Relaxed crystal structures

RbNiAuF6 (I-4), relaxed in r2SCAN+U:
{"group": "I-4", "cell": {"a": 5.568, "c": 9.568}, "sites": [["Ni", "2a", 0, 0, 0], ["Au", "2b", 0, 0, 0.5], ["Rb", "2c", 0, 0.5, 0.25], ["F", "4e", 0, 0, 0.1965], ["F", "8g", 0.3147, 0.2035, 0.0025]]}

Ag2NiF8 (P-1), relaxed in r2SCAN+U:
{"group": "P-1", "cell": {"a": 4.837, "b": 5.361, "c": 7.108, "alpha": 96.27, "beta": 53.84, "gamma": 92.28}, "sites": [["Ni", "1a", 0, 0, 0], ["Ag", "1e", 0.5, 0.5, 0], ["Ag", "1b", 0, 0, 0.5], ["F", "2i", 0.3074, 0.2839, 0.8667], ["F", "2i", 0.5921, 0.2028, 0.0965], ["F", "2i", 0.8839, 0.134, 0.309], ["F", "2i", 0.9722, 0.6733, 0.3794]]}

RbHgNiF6 (F-43m), relaxed in r2SCAN+U:
{"group": "F-43m", "cell": {"a": 8.29}, "sites": [["Rb", "4a", 0, 0, 0], ["Hg", "4c", 0.25, 0.25, 0.25], ["Ni", "4d", 0.75, 0.75, 0.75], ["F", "24g", 0.5193, 0.25, 0.25]]}
